Relaxed structures from a DFT study of Au on Zr's site in HfZrO4 (P21)

They can include metastable forms and reference structures, such as a clean host or a free molecule. Learned potentials proposed many of the starting structures, and made any amorphous part.

A periodic cell (AuHf32O128Zr31, charge +1), relaxed in r2SCAN:
192
Lattice="10.1016 -10.1551 -0.0009 -10.1016 -10.1551 0.0009 -10.097 0 -10.5312" pbc="T T T"
Hf -19.003 -10.212 -10.457
Hf -13.975 -15.216 -10.357
Hf -8.947 -15.206 -10.357
Hf -13.957 -10.167 -10.36
Hf -3.885 -10.155 -10.366
Hf -8.926 -10.147 -10.366
Hf -13.979 -5.07 -10.363
Hf -8.93 -5.065 -10.356
O -7.928 -17.119 -9.885
O -12.944 -11.956 -9.835
O -7.903 -11.945 -9.842
O -2.851 -11.946 -9.828
O -12.961 -6.875 -9.831
O -7.892 -6.86 -9.825
O -2.812 -6.841 -9.825
O -7.886 -1.791 -9.839
O -10.236 -19.012 -9.38
O -10.324 -13.978 -9.338
O -5.253 -13.96 -9.331
O -15.351 -8.899 -9.322
O -10.292 -8.874 -9.339
O -5.241 -8.881 -9.337
O -10.3 -3.784 -9.324
O -5.246 -3.806 -9.336
O -5.255 -16.504 -9.158
O -0.184 -11.389 -9.163
O -15.309 -11.441 -9.124
O -10.286 -11.42 -9.135
O -5.229 -11.417 -9.13
O -10.288 -6.332 -9.113
O -5.223 -6.341 -9.132
O -10.161 -16.488 -8.999
O -7.946 -19.76 -8.579
O -12.996 -14.533 -8.602
O -7.947 -14.499 -8.637
O -2.899 -14.525 -8.612
O -12.993 -9.434 -8.613
O -7.942 -9.443 -8.612
O -2.873 -9.424 -8.634
O -7.951 -4.352 -8.601
Au -8.858 -17.978 -8.319
Zr -13.939 -12.715 -8.057
Zr -8.923 -12.666 -8.067
Zr -3.874 -12.691 -8.062
Zr -13.975 -7.599 -8.071
Zr -8.918 -7.597 -8.067
Zr -3.873 -7.591 -8.059
Zr -8.92 -2.507 -8.066
Zr -6.275 -15.219 -7.764
Zr -11.274 -15.229 -7.667
Zr -16.247 -10.188 -7.701
Zr -11.278 -10.13 -7.735
Zr -6.235 -10.139 -7.735
Zr -1.204 -10.147 -7.742
Zr -11.286 -5.051 -7.727
Zr -6.243 -5.067 -7.736
O -7.317 -17.119 -7.281
O -12.254 -11.959 -7.19
O -7.208 -11.978 -7.198
O -2.151 -11.982 -7.198
O -12.288 -6.884 -7.179
O -7.212 -6.905 -7.185
O -2.198 -6.896 -7.177
O -7.196 -1.848 -7.186
O 0.213 -8.766 -6.794
O -4.883 -13.974 -6.685
O -9.919 -13.909 -6.672
O -14.946 -8.889 -6.662
O -9.92 -8.859 -6.674
O -4.85 -8.883 -6.671
O -9.92 -3.773 -6.665
O -4.888 -3.804 -6.672
O -4.964 -16.514 -6.486
O -14.941 -11.428 -6.454
O -9.9 -11.39 -6.472
O -4.848 -11.423 -6.47
O 0.195 -11.368 -6.473
O -9.919 -6.323 -6.458
O -4.865 -6.335 -6.459
O 0.008 -6.202 -6.282
O -7.267 -14.494 -5.986
O -2.215 -14.473 -5.969
O -12.296 -9.404 -5.965
O -7.243 -9.406 -5.97
O -2.154 -9.43 -5.982
O 2.879 -9.444 -5.975
O -7.257 -4.339 -5.958
O -2.243 -4.266 -5.972
Hf -6.229 -12.697 -5.451
Hf -6.277 -17.801 -5.444
Hf -11.27 -12.669 -5.438
Hf -1.167 -12.676 -5.437
Hf -11.281 -7.605 -5.437
Hf -6.223 -7.609 -5.435
Hf -1.179 -7.58 -5.418
Hf -6.224 -2.546 -5.432
Hf -8.943 -15.221 -5.086
Hf -3.901 -15.238 -5.117
Hf 1.212 -10.159 -5.096
Hf -13.967 -10.145 -5.087
Hf -8.922 -10.139 -5.104
Hf -3.863 -10.148 -5.105
Hf -8.932 -5.07 -5.092
Hf -3.886 -5.059 -5.096
O -2.872 -17.027 -4.585
O 2.202 -11.953 -4.566
O -7.893 -11.945 -4.572
O -2.841 -11.94 -4.57
O -7.9 -6.871 -4.557
O 2.187 -6.875 -4.578
O -2.849 -6.841 -4.556
O -2.839 -1.772 -4.551
O -5.248 -13.954 -4.08
O -0.204 -13.953 -4.065
O -10.295 -8.873 -4.078
O -5.236 -8.879 -4.073
O -0.161 -8.882 -4.123
O 4.843 -8.871 -4.074
O -5.251 -3.8 -4.061
O -0.21 -3.795 -4.065
O -5.251 -16.49 -3.873
O -0.186 -16.493 -3.851
O -10.273 -11.413 -3.872
O -5.22 -11.418 -3.873
O -0.173 -11.416 -3.868
O 4.871 -11.416 -3.862
O -5.242 -6.342 -3.86
O -0.169 -6.353 -3.769
O -2.908 -14.531 -3.362
O -2.875 -9.427 -3.365
O -2.901 -19.583 -3.34
O -7.939 -14.515 -3.332
O 2.15 -14.523 -3.336
O 2.171 -9.45 -3.348
O -7.935 -9.434 -3.345
O -2.902 -4.365 -3.335
Zr -3.9 -17.745 -2.817
Zr -8.913 -12.694 -2.814
Zr -3.861 -12.688 -2.81
Zr 1.179 -12.678 -2.796
Zr -8.918 -7.603 -2.802
Zr -3.857 -7.596 -2.812
Zr 1.19 -7.607 -2.783
Zr -3.868 -2.529 -2.797
Zr -6.236 -15.218 -2.468
Zr -1.197 -15.207 -2.478
Zr -6.223 -10.154 -2.489
Zr -11.292 -10.15 -2.501
Zr -1.18 -10.147 -2.484
Zr 3.871 -10.148 -2.463
Zr -6.239 -5.064 -2.467
Zr -1.184 -5.064 -2.458
O -2.173 -17.063 -1.947
O -7.214 -11.974 -1.92
O -2.153 -11.984 -1.934
O 2.894 -11.993 -1.924
O -7.222 -6.899 -1.886
O -2.164 -6.905 -1.911
O 2.898 -6.9 -1.922
O -2.163 -1.82 -1.922
O -4.871 -13.953 -1.41
O 0.185 -13.958 -1.399
O -9.924 -8.892 -1.438
O -4.862 -8.88 -1.406
O 0.171 -8.882 -1.421
O 5.238 -8.88 -1.406
O -4.882 -3.803 -1.4
O 0.18 -3.802 -1.399
O -4.85 -16.494 -1.198
O 0.157 -16.488 -1.165
O -9.91 -11.436 -1.23
O -4.849 -11.418 -1.207
O 0.197 -11.416 -1.205
O 5.243 -11.421 -1.197
O -4.839 -6.339 -1.22
O 0.191 -6.343 -1.166
O -2.21 -14.482 -0.716
O 2.844 -14.508 -0.688
O -7.233 -9.425 -0.703
O -2.2 -9.421 -0.708
O 2.845 -9.403 -0.706
O 7.92 -9.411 -0.693
O -2.211 -4.325 -0.692
O 2.848 -4.328 -0.696
Hf -1.224 -17.765 -0.232
Hf -6.204 -12.699 -0.179
Hf -1.176 -12.685 -0.177
Hf 3.87 -12.69 -0.166
Hf -6.153 -7.639 -0.202
Hf -1.18 -7.611 -0.167
Hf 3.874 -7.606 -0.169
Hf -1.187 -2.537 -0.172

A periodic cell (AuHf32O128Zr31, charge -3), relaxed in r2SCAN:
192
Lattice="10.1016 -10.1551 -0.0009 -10.1016 -10.1551 0.0009 -10.097 0 -10.5312" pbc="T T T"
Hf -13.97 -10.156 -10.351
Hf -8.919 -10.116 -10.36
Hf -3.859 -10.144 -10.352
Hf -13.939 -15.247 -10.346
Hf -8.961 -15.154 -10.341
Hf -19.078 -10.191 -10.341
Hf -13.966 -5.068 -10.34
Hf -8.902 -5.053 -10.343
O -7.658 -16.648 -9.901
O -2.873 -11.971 -9.858
O -2.876 -6.921 -9.854
O -7.966 -1.988 -9.944
O -12.946 -11.955 -9.832
O -7.887 -11.886 -9.844
O -12.919 -6.867 -9.813
O -7.888 -6.874 -9.827
O -5.22 -13.947 -9.368
O -0.35 -9.004 -9.396
O -10.377 -16.389 -9.302
O -10.289 -13.866 -9.315
O -15.327 -8.91 -9.313
O -5.256 -8.879 -9.335
O -10.289 -8.847 -9.313
O -10.285 -3.815 -9.326
O -5.22 -3.82 -9.336
O -0.249 -11.483 -9.158
O -5.155 -16.5 -9.084
O -15.332 -11.452 -9.132
O -10.284 -11.362 -9.136
O -5.236 -11.414 -9.113
O -10.26 -6.328 -9.115
O -5.225 -6.344 -9.118
Au -8.134 -18.227 -8.594
O -12.968 -14.545 -8.602
O -2.868 -14.509 -8.6
O -7.919 -14.367 -8.628
O -2.921 -9.48 -8.589
O -12.981 -9.449 -8.604
O -7.943 -9.425 -8.599
O -7.937 -4.397 -8.582
O 1.965 -10.153 -8.435
Zr -13.934 -12.718 -8.059
Zr -3.855 -12.672 -8.064
Zr -8.92 -12.623 -8.06
Zr -8.901 -7.584 -8.055
Zr -3.847 -7.625 -8.064
Zr -8.886 -2.471 -8.092
Zr -13.945 -7.6 -8.03
Zr -11.193 -15.292 -7.746
Zr -6.288 -15.226 -7.734
Zr -16.319 -10.22 -7.688
Zr -11.275 -10.113 -7.72
Zr -6.227 -10.126 -7.731
Zr -1.11 -10.078 -7.727
Zr -6.218 -5.059 -7.722
Zr -11.254 -5.042 -7.735
O -12.254 -11.951 -7.193
O -2.149 -11.98 -7.19
O -7.211 -11.923 -7.172
O -12.215 -6.902 -7.189
O -7.187 -6.907 -7.185
O -2.164 -6.922 -7.203
O -7.104 -1.991 -7.199
O -7.168 -16.865 -7.026
O -9.903 -13.909 -6.687
O -4.872 -13.946 -6.679
O -14.959 -8.87 -6.651
O -9.907 -8.855 -6.656
O -4.885 -8.867 -6.661
O -9.888 -3.784 -6.676
O -4.846 -3.806 -6.661
O -14.944 -11.41 -6.46
O -9.913 -11.38 -6.454
O -4.846 -11.402 -6.461
O 0.218 -11.424 -6.479
O 0.15 -8.904 -6.542
O -9.882 -6.32 -6.464
O -4.839 -6.336 -6.454
O -4.764 -16.495 -6.448
O 0.046 -6.216 -6.325
O -2.178 -14.481 -5.964
O -7.262 -14.402 -5.953
O -12.301 -9.381 -5.96
O -2.242 -9.398 -5.98
O -2.214 -4.286 -5.978
O -7.253 -9.389 -5.95
O 2.894 -9.441 -5.947
O -7.209 -4.384 -5.929
Hf -6.226 -17.739 -5.46
Hf -1.161 -12.668 -5.457
Hf -1.127 -7.613 -5.452
Hf -11.272 -12.694 -5.449
Hf -6.219 -12.668 -5.44
Hf -11.257 -7.587 -5.43
Hf -6.212 -7.593 -5.425
Hf -6.214 -2.556 -5.414
Hf -8.913 -15.237 -5.11
Hf -3.866 -15.211 -5.103
Hf -13.978 -10.128 -5.088
Hf -8.922 -10.135 -5.081
Hf -3.872 -10.138 -5.098
Hf 1.145 -10.092 -5.125
Hf -8.919 -5.053 -5.098
Hf -3.842 -5.071 -5.098
O 2.202 -11.965 -4.589
O -7.894 -11.924 -4.56
O -2.845 -11.945 -4.569
O -7.896 -6.865 -4.562
O -2.833 -6.86 -4.551
O -2.843 -1.779 -4.567
O -2.82 -17.007 -4.548
O 2.214 -6.865 -4.517
O -5.23 -13.938 -4.073
O -0.185 -13.934 -4.073
O -10.288 -8.86 -4.057
O -5.244 -8.867 -4.059
O -5.223 -3.806 -4.054
O -0.178 -3.796 -4.077
O -0.213 -8.853 -3.998
O 4.874 -8.865 -4.046
O -5.209 -16.483 -3.861
O -0.173 -16.474 -3.88
O -10.282 -11.407 -3.859
O -5.229 -11.404 -3.851
O -0.178 -11.392 -3.877
O 4.877 -11.409 -3.861
O -5.22 -6.333 -3.853
O -0.148 -6.334 -3.787
O -2.88 -19.583 -3.356
O -7.929 -14.503 -3.325
O -2.877 -14.505 -3.341
O 2.165 -14.514 -3.347
O -7.943 -9.45 -3.317
O -2.897 -9.443 -3.332
O 2.155 -9.435 -3.348
O -2.869 -4.356 -3.337
Zr -3.843 -17.747 -2.785
Zr -8.911 -12.674 -2.806
Zr -3.86 -12.668 -2.801
Zr 1.199 -12.655 -2.816
Zr -8.908 -7.581 -2.792
Zr -3.856 -7.593 -2.8
Zr 1.199 -7.592 -2.772
Zr -3.859 -2.519 -2.796
Zr -6.221 -15.217 -2.477
Zr -1.169 -15.208 -2.471
Zr -11.284 -10.123 -2.451
Zr -1.173 -10.119 -2.462
Zr 3.872 -10.114 -2.475
Zr -1.163 -5.062 -2.463
Zr -6.232 -10.137 -2.448
Zr -6.236 -5.064 -2.447
O -2.128 -17.036 -1.912
O -7.185 -11.995 -1.942
O -2.154 -11.963 -1.927
O 2.897 -11.941 -1.942
O -7.159 -6.956 -1.943
O -2.149 -6.904 -1.91
O 2.918 -6.897 -1.913
O -2.152 -1.831 -1.927
O -4.855 -13.954 -1.413
O 0.164 -13.919 -1.415
O -9.916 -8.856 -1.401
O -4.855 -8.879 -1.394
O 0.187 -8.864 -1.374
O 5.233 -8.863 -1.402
O -4.858 -3.798 -1.414
O 0.195 -3.792 -1.401
O 0.274 -16.468 -1.256
O -4.834 -16.486 -1.202
O -9.917 -11.407 -1.215
O -4.844 -11.415 -1.198
O 0.204 -11.391 -1.206
O 5.243 -11.404 -1.201
O -4.84 -6.331 -1.178
O 0.208 -6.327 -1.165
O 2.82 -14.395 -0.766
O -2.192 -14.471 -0.699
O -2.195 -9.406 -0.687
O 2.848 -9.379 -0.708
O 7.866 -9.413 -0.743
O 2.891 -4.38 -0.696
O -2.189 -4.345 -0.689
O -7.243 -9.456 -0.641
Hf -6.212 -12.718 -0.18
Hf -1.167 -12.661 -0.176
Hf 3.873 -12.677 -0.173
Hf -1.164 -7.593 -0.153
Hf 3.897 -7.593 -0.166
Hf -1.176 -2.538 -0.159
Hf -1.112 -17.735 -0.133
Hf -6.196 -7.619 -0.147

A periodic cell (AuHf32O128Zr31, charge -2, atomic moments summing to 1 μB), relaxed in r2SCAN:
192
Lattice="10.1016 -10.1551 -0.0009 -10.1016 -10.1551 0.0009 -10.097 0 -10.5312" pbc="T T T"
Hf -13.955 -15.247 -10.357
Hf -19.051 -10.204 -10.367
Hf -8.928 -10.121 -10.359
Hf -3.863 -10.146 -10.357
Hf -8.966 -15.206 -10.339
Hf -13.999 -10.145 -10.345
Hf -13.974 -5.063 -10.348
Hf -8.915 -5.034 -10.345
O -8.013 -2.068 -10.013
O -7.848 -16.915 -9.886
O -2.888 -11.979 -9.861
O -2.915 -6.935 -9.876
O -12.954 -11.939 -9.834
O -7.893 -11.908 -9.841
O -12.952 -6.872 -9.823
O -7.903 -6.876 -9.841
O -10.493 -16.344 -9.343
O -10.275 -13.867 -9.32
O -5.242 -13.949 -9.343
O -15.411 -8.893 -9.288
O -5.252 -8.882 -9.334
O -0.154 -8.872 -9.341
O -10.302 -8.847 -9.323
O -10.302 -3.785 -9.319
O -5.231 -3.818 -9.341
O -0.284 -11.421 -9.19
O -5.205 -16.488 -9.125
O -15.349 -11.452 -9.146
O -10.286 -11.365 -9.135
O -5.233 -11.412 -9.116
O -10.279 -6.315 -9.125
O -5.247 -6.34 -9.125
O -12.985 -14.539 -8.61
O -7.938 -14.458 -8.622
O -2.884 -14.514 -8.603
O -2.881 -9.459 -8.607
O -13.015 -9.437 -8.606
O -7.949 -9.43 -8.603
O -7.952 -4.399 -8.582
O -18.172 -10.256 -8.524
Au -8.704 -17.919 -8.156
Zr -13.955 -12.709 -8.066
Zr -3.855 -12.67 -8.064
Zr -8.926 -12.638 -8.069
Zr -8.912 -7.577 -8.07
Zr -3.862 -7.608 -8.075
Zr -8.868 -2.423 -8.122
Zr -13.978 -7.594 -8.037
Zr -11.23 -15.257 -7.741
Zr -6.266 -15.219 -7.738
Zr -16.35 -10.23 -7.697
Zr -11.29 -10.11 -7.73
Zr -6.232 -10.132 -7.734
Zr -1.125 -10.079 -7.73
Zr -6.236 -5.053 -7.724
Zr -11.253 -5.022 -7.737
O -7.116 -17.02 -7.153
O -12.263 -11.953 -7.2
O -7.205 -11.96 -7.187
O -2.148 -11.959 -7.198
O -12.249 -6.891 -7.192
O -7.197 -6.914 -7.192
O -2.171 -6.92 -7.206
O -7.094 -2.034 -7.194
O -9.905 -13.903 -6.677
O -4.873 -13.947 -6.679
O -4.868 -8.876 -6.667
O -9.916 -8.848 -6.669
O -9.884 -3.752 -6.677
O -4.849 -3.808 -6.659
O -14.948 -8.87 -6.637
O 0.204 -8.84 -6.594
O -4.819 -16.48 -6.458
O -14.951 -11.414 -6.459
O -9.915 -11.376 -6.471
O -4.851 -11.407 -6.461
O 0.21 -11.38 -6.485
O -9.898 -6.307 -6.476
O -4.847 -6.339 -6.461
O 0.031 -6.202 -6.323
O -7.254 -14.467 -5.963
O -2.185 -14.464 -5.971
O 2.882 -9.45 -5.96
O -12.298 -9.393 -5.96
O -7.25 -9.4 -5.956
O -2.193 -9.408 -5.971
O -2.222 -4.282 -5.977
O -7.206 -4.401 -5.915
Hf -11.281 -12.679 -5.452
Hf -1.155 -12.657 -5.462
Hf -6.221 -17.762 -5.446
Hf -6.225 -12.679 -5.445
Hf -11.27 -7.585 -5.444
Hf -6.219 -7.594 -5.433
Hf -1.157 -7.588 -5.431
Hf -6.214 -2.561 -5.409
Hf -8.939 -15.214 -5.096
Hf -3.868 -15.208 -5.108
Hf -13.984 -10.131 -5.094
Hf -8.93 -10.133 -5.095
Hf -3.869 -10.138 -5.103
Hf 1.161 -10.104 -5.101
Hf -3.86 -5.065 -5.102
Hf -8.927 -5.049 -5.104
O -2.84 -17.01 -4.563
O 2.198 -11.955 -4.587
O -7.906 -11.939 -4.578
O -2.845 -11.939 -4.574
O -7.907 -6.872 -4.57
O -2.846 -6.855 -4.554
O 2.194 -6.873 -4.567
O -2.849 -1.778 -4.566
O -5.239 -13.941 -4.079
O -0.195 -13.93 -4.073
O -10.292 -8.857 -4.07
O -5.247 -8.867 -4.062
O -0.199 -3.783 -4.068
O -0.211 -8.856 -4.03
O 4.856 -8.872 -4.046
O -5.229 -3.806 -4.049
O -5.222 -16.488 -3.874
O -0.187 -16.472 -3.892
O -10.285 -11.4 -3.872
O -5.232 -11.4 -3.863
O -0.179 -11.392 -3.875
O 4.874 -11.412 -3.857
O -5.233 -6.334 -3.858
O -0.162 -6.329 -3.792
O -2.889 -14.507 -3.35
O -2.89 -19.579 -3.346
O -7.943 -14.506 -3.329
O 2.152 -14.511 -3.34
O -7.947 -9.454 -3.323
O -2.902 -9.435 -3.339
O 2.153 -9.442 -3.342
O -2.883 -4.357 -3.338
Zr -3.862 -17.743 -2.796
Zr -8.92 -12.667 -2.809
Zr -3.863 -12.666 -2.807
Zr 1.185 -12.66 -2.809
Zr -8.92 -7.582 -2.805
Zr -3.871 -7.591 -2.797
Zr 1.189 -7.592 -2.78
Zr -3.863 -2.52 -2.794
Zr -6.231 -15.222 -2.486
Zr -1.173 -15.199 -2.478
Zr -11.285 -10.122 -2.466
Zr -6.234 -10.136 -2.455
Zr -1.186 -10.121 -2.462
Zr 3.871 -10.127 -2.465
Zr -6.242 -5.061 -2.455
Zr -1.174 -5.055 -2.457
O -7.185 -11.985 -1.958
O -2.148 -17.033 -1.925
O -2.155 -11.968 -1.933
O 2.893 -11.969 -1.934
O -7.179 -6.931 -1.941
O -2.16 -6.902 -1.915
O 2.914 -6.917 -1.936
O -2.158 -1.821 -1.929
O -4.865 -13.953 -1.422
O 0.167 -13.928 -1.407
O -9.931 -8.857 -1.413
O -4.875 -8.872 -1.383
O 0.174 -8.863 -1.387
O 5.241 -8.87 -1.399
O -4.868 -3.795 -1.403
O 0.188 -3.787 -1.401
O 0.245 -16.474 -1.277
O -4.852 -16.486 -1.213
O -9.914 -11.406 -1.235
O -4.849 -11.41 -1.206
O 0.197 -11.394 -1.204
O 5.236 -11.407 -1.197
O -4.85 -6.329 -1.193
O 0.199 -6.323 -1.17
O -2.207 -14.466 -0.707
O 2.833 -14.461 -0.721
O -2.215 -9.407 -0.691
O 2.847 -9.392 -0.704
O 7.908 -9.425 -0.699
O 2.892 -4.405 -0.709
O -2.198 -4.338 -0.692
O -7.266 -9.416 -0.633
Hf -1.143 -17.724 -0.174
Hf -6.216 -12.733 -0.196
Hf -1.176 -12.665 -0.172
Hf 3.869 -12.686 -0.168
Hf -6.218 -7.595 -0.154
Hf -1.179 -7.589 -0.159
Hf 3.884 -7.596 -0.168
Hf -1.182 -2.526 -0.167

A periodic cell (AuHf32O128Zr31, atomic moments summing to 0.9 μB), relaxed in r2SCAN:
192
Lattice="10.1016 -10.1551 -0.0009 -10.1016 -10.1551 0.0009 -10.097 0 -10.5312" pbc="T T T"
Hf -13.967 -15.239 -10.363
Hf -19.024 -10.195 -10.436
Hf -13.969 -10.158 -10.354
Hf -3.862 -10.153 -10.361
Hf -8.924 -10.138 -10.361
Hf -13.978 -5.069 -10.358
Hf -8.924 -5.06 -10.355
Hf -8.986 -15.218 -10.344
O -2.9 -6.913 -9.869
O -7.926 -1.872 -9.891
O -7.929 -17.087 -9.803
O -2.863 -11.968 -9.839
O -12.941 -11.948 -9.835
O -7.894 -11.935 -9.837
O -12.957 -6.875 -9.828
O -7.896 -6.868 -9.832
O -10.197 -18.98 -9.311
O -10.441 -16.391 -9.285
O -5.253 -13.962 -9.327
O -10.284 -13.898 -9.329
O -15.371 -8.897 -9.302
O -10.292 -8.86 -9.332
O -5.24 -8.889 -9.332
O -10.297 -3.784 -9.325
O -5.235 -3.816 -9.341
O -0.216 -11.393 -9.174
O -5.242 -16.502 -9.144
O -15.309 -11.449 -9.126
O -10.28 -11.386 -9.134
O -5.224 -11.422 -9.122
O -10.287 -6.326 -9.123
O -5.243 -6.344 -9.129
O -12.984 -14.546 -8.614
O -7.959 -14.517 -8.62
O -2.893 -14.526 -8.609
O -18.063 -9.877 -8.596
O -12.998 -9.434 -8.608
O -7.939 -9.438 -8.608
O -2.867 -9.448 -8.613
O -7.95 -4.368 -8.597
Au -8.773 -17.986 -8.185
Zr -13.934 -12.726 -8.063
Zr -8.924 -12.655 -8.068
Zr -3.86 -12.683 -8.06
Zr -13.975 -7.596 -8.059
Zr -8.913 -7.591 -8.068
Zr -3.867 -7.601 -8.072
Zr -8.905 -2.487 -8.082
Zr -6.27 -15.224 -7.754
Zr -11.244 -15.249 -7.729
Zr -16.243 -10.205 -7.685
Zr -11.278 -10.125 -7.731
Zr -6.227 -10.143 -7.734
Zr -1.162 -10.117 -7.733
Zr -6.237 -5.066 -7.733
Zr -11.275 -5.044 -7.73
O -7.232 -17.125 -7.213
O -12.252 -11.963 -7.196
O -7.198 -11.982 -7.196
O -2.141 -11.968 -7.2
O -12.275 -6.888 -7.181
O -7.206 -6.91 -7.183
O -2.171 -6.921 -7.2
O -7.16 -1.912 -7.191
O -4.877 -13.969 -6.684
O -9.912 -13.916 -6.676
O -9.915 -8.857 -6.668
O -4.848 -8.886 -6.667
O 0.274 -8.799 -6.694
O -9.907 -3.77 -6.672
O -4.87 -3.811 -6.669
O -14.924 -8.886 -6.64
O -4.918 -16.504 -6.474
O -14.93 -11.432 -6.451
O -9.9 -11.39 -6.471
O -4.842 -11.422 -6.463
O 0.211 -11.376 -6.479
O -9.908 -6.32 -6.47
O -4.853 -6.343 -6.461
O 0.057 -6.224 -6.349
O -7.256 -14.497 -5.978
O -2.204 -14.468 -5.971
O 2.899 -9.459 -5.966
O -12.287 -9.407 -5.955
O -7.242 -9.409 -5.963
O -2.143 -9.421 -5.969
O -2.226 -4.29 -5.979
O -7.238 -4.361 -5.945
Hf -6.245 -17.794 -5.428
Hf -11.273 -12.681 -5.447
Hf -6.221 -12.694 -5.448
Hf -1.159 -12.669 -5.448
Hf -11.273 -7.599 -5.436
Hf -6.216 -7.609 -5.433
Hf -1.162 -7.575 -5.43
Hf -6.216 -2.556 -5.423
Hf -8.941 -15.219 -5.099
Hf -3.887 -15.232 -5.113
Hf -13.959 -10.147 -5.077
Hf -8.922 -10.141 -5.096
Hf -3.856 -10.145 -5.104
Hf 1.206 -10.14 -5.091
Hf -8.928 -5.066 -5.096
Hf -3.87 -5.067 -5.102
O -2.86 -17.025 -4.575
O 2.207 -11.954 -4.571
O -7.893 -11.948 -4.574
O -2.836 -11.939 -4.572
O -7.895 -6.87 -4.555
O -2.843 -6.855 -4.561
O 2.192 -6.879 -4.573
O -2.839 -1.785 -4.554
O -5.243 -13.954 -4.081
O -0.197 -13.945 -4.07
O -10.291 -8.868 -4.064
O -5.235 -8.88 -4.067
O -0.178 -8.873 -4.087
O 4.858 -8.879 -4.055
O -5.24 -3.808 -4.057
O -0.202 -3.793 -4.069
O -5.236 -16.494 -3.869
O -0.19 -16.488 -3.881
O -10.275 -11.41 -3.868
O -5.218 -11.415 -3.87
O -0.168 -11.408 -3.87
O 4.877 -11.419 -3.856
O -5.236 -6.344 -3.853
O -0.169 -6.341 -3.807
O -2.898 -14.523 -3.361
O -2.884 -9.435 -3.353
O -2.89 -19.585 -3.331
O -7.941 -14.517 -3.337
O 2.152 -14.523 -3.336
O -7.937 -9.445 -3.335
O 2.172 -9.446 -3.343
O -2.893 -4.366 -3.337
Zr -3.876 -17.746 -2.8
Zr -8.913 -12.688 -2.813
Zr -3.859 -12.683 -2.809
Zr 1.187 -12.677 -2.8
Zr -8.919 -7.594 -2.806
Zr -3.861 -7.597 -2.804
Zr 1.188 -7.601 -2.788
Zr -3.866 -2.531 -2.793
Zr -6.235 -15.223 -2.476
Zr -1.182 -15.206 -2.483
Zr -11.286 -10.139 -2.472
Zr -6.224 -10.149 -2.474
Zr -1.177 -10.137 -2.478
Zr 3.88 -10.146 -2.457
Zr -6.244 -5.066 -2.453
Zr -1.18 -5.064 -2.462
O -2.156 -17.044 -1.93
O -7.201 -11.981 -1.932
O -2.15 -11.978 -1.937
O 2.897 -11.992 -1.925
O -7.21 -6.913 -1.885
O -2.159 -6.905 -1.915
O 2.899 -6.907 -1.924
O -2.161 -1.821 -1.921
O -4.869 -13.956 -1.418
O 0.177 -13.949 -1.4
O -9.92 -8.878 -1.404
O -4.866 -8.875 -1.39
O 0.177 -8.876 -1.408
O 5.247 -8.88 -1.399
O -4.877 -3.805 -1.398
O 0.181 -3.802 -1.401
O 0.222 -16.488 -1.257
O -4.859 -16.493 -1.208
O -9.908 -11.432 -1.232
O -4.846 -11.417 -1.204
O 0.201 -11.409 -1.206
O 5.244 -11.42 -1.192
O -4.844 -6.341 -1.204
O 0.195 -6.337 -1.178
O -2.204 -14.48 -0.713
O 2.839 -14.512 -0.685
O -7.242 -9.42 -0.686
O -2.202 -9.416 -0.701
O 2.851 -9.404 -0.703
O 7.937 -9.423 -0.672
O -2.205 -4.333 -0.695
O 2.858 -4.346 -0.703
Hf -1.172 -17.716 -0.19
Hf -6.201 -12.711 -0.183
Hf -1.173 -12.674 -0.178
Hf 3.869 -12.697 -0.165
Hf -6.19 -7.626 -0.178
Hf -1.178 -7.605 -0.167
Hf 3.882 -7.609 -0.167
Hf -1.184 -2.534 -0.172

A periodic cell (AuHf16O64Zr15, charge +1), relaxed in r2SCAN:
96
Lattice="-0.0046 0 10.5321 10.0993 0 5.2652 -0.0023 10.1551 5.266" pbc="T T T"
O 2.182 0.657 1.892
Au 1.292 2.358 2.498
O 2.928 3.149 3.343
O 0.269 1.305 3.895
O 5.294 1.264 3.901
O 0.271 3.801 3.917
O 0.182 6.341 3.86
O 2.844 5.84 4.537
O 2.897 0.7 4.577
O 7.97 0.714 4.629
Hf 3.884 2.507 5.145
Hf 1.185 5.101 5.405
O 7.157 3.223 5.913
O 2.204 3.296 5.969
O 2.234 8.435 5.983
O 4.859 6.347 6.448
O 4.863 1.26 6.5
O 9.96 1.382 6.567
O 4.837 3.81 6.68
O 2.181 0.734 7.203
O 7.209 0.697 7.219
O 2.158 5.813 7.156
O 7.203 5.769 7.152
Zr 1.166 2.578 7.704
Zr 6.231 2.563 7.73
Zr 6.255 7.599 7.727
Zr 1.187 7.659 7.725
Zr 8.94 5.085 8.003
Zr 3.888 0.004 8.079
Zr 8.909 0.011 8.072
Zr 3.848 5.09 8.075
Zr 3.956 10.139 8.115
O 7.956 3.25 8.588
O 2.907 8.317 8.612
O 7.951 8.329 8.598
O 2.861 3.251 8.682
O 0.188 1.296 9.144
O 5.227 6.345 9.12
O 0.18 6.383 9.127
O 5.248 1.283 9.171
O 0.219 3.836 9.227
O 5.242 3.808 9.322
O 0.204 8.929 9.337
O 5.261 8.882 9.344
O 2.861 0.739 9.842
O 2.836 5.8 9.836
O 7.902 5.814 9.807
O 7.966 0.744 9.853
Hf 8.934 2.579 10.335
Hf 8.92 7.617 10.347
Hf 3.888 2.529 10.369
Hf 3.874 7.604 10.366
Hf 1.154 0.022 10.645
Hf 6.248 0.01 10.719
Hf 1.104 5.089 10.709
Hf 6.228 5.079 10.679
Hf 1.214 10.152 10.743
Hf 6.251 10.154 10.722
O 7.237 3.263 11.213
O 7.255 8.344 11.23
O 2.218 8.362 11.249
O 2.123 3.232 11.342
O 9.917 1.302 11.725
O 4.849 6.342 11.726
O 9.917 6.391 11.726
O 4.852 1.266 11.765
O 9.89 3.849 11.841
O 4.85 3.812 11.912
O 4.883 8.882 11.946
O 9.922 8.949 11.913
O 2.14 5.784 12.436
O 7.204 5.781 12.431
O 7.212 0.725 12.476
Zr 6.219 2.564 12.991
Zr 1.189 7.632 13.006
Zr 6.24 7.617 12.997
Zr 8.92 0.019 13.33
Zr 3.845 5.102 13.292
Zr 8.923 5.127 13.309
O 7.921 3.288 13.868
O 2.904 8.331 13.885
O 7.956 8.336 13.861
O 5.22 6.345 14.374
O 5.154 3.804 14.58
O 0.207 8.886 14.593
O 5.265 8.893 14.614
O 7.884 5.846 15.076
Hf 8.912 2.612 15.596
Hf 3.894 7.626 15.628
Hf 8.933 7.646 15.621
Hf 6.207 5.069 15.943
O 7.271 8.382 16.501
O 9.692 3.961 16.964
O 9.922 6.426 16.998
O 4.9 8.886 17.212
O 9.941 8.924 17.215
